Relaxed crystal structures

TbBiTe3 (R3m), relaxed in r2SCAN+D4:
{"group": "R3m", "cell": {"a": 4.381, "c": 31.566}, "sites": [["Tb", "3a", 0, 0, 0], ["Bi", "3a", 0, 0, 0.2031], ["Te", "3a", 0, 0, 0.3844], ["Te", "3a", 0, 0, 0.6053], ["Te", "3a", 0, 0, 0.8168]]}

SbSiTe3 (R-3), relaxed in r2SCAN+D4:
{"group": "R-3", "cell": {"a": 7.212, "c": 21.828}, "sites": [["Sb", "6c", 0, 0, 0.1666], ["Si", "6c", 0, 0, 0.4472], ["Te", "18f", 0, 0.3316, 0.5895]]}

Bi2GeTe4 (R-3m), relaxed in r2SCAN+D4:
{"group": "R-3m", "cell": {"a": 4.342, "c": 42.169}, "sites": [["Bi", "6c", 0, 0, 0.4222], ["Ge", "3a", 0, 0, 0], ["Te", "6c", 0, 0, 0.13], ["Te", "6c", 0, 0, 0.2942]]}

Bi2GeTe4 (R-3m), relaxed in r2SCAN+rVV10:
{"group": "R-3m", "cell": {"a": 4.335, "c": 41.922}, "sites": [["Bi", "6c", 0, 0, 0.4225], ["Ge", "3a", 0, 0, 0], ["Te", "6c", 0, 0, 0.1308], ["Te", "6c", 0, 0, 0.294]]}
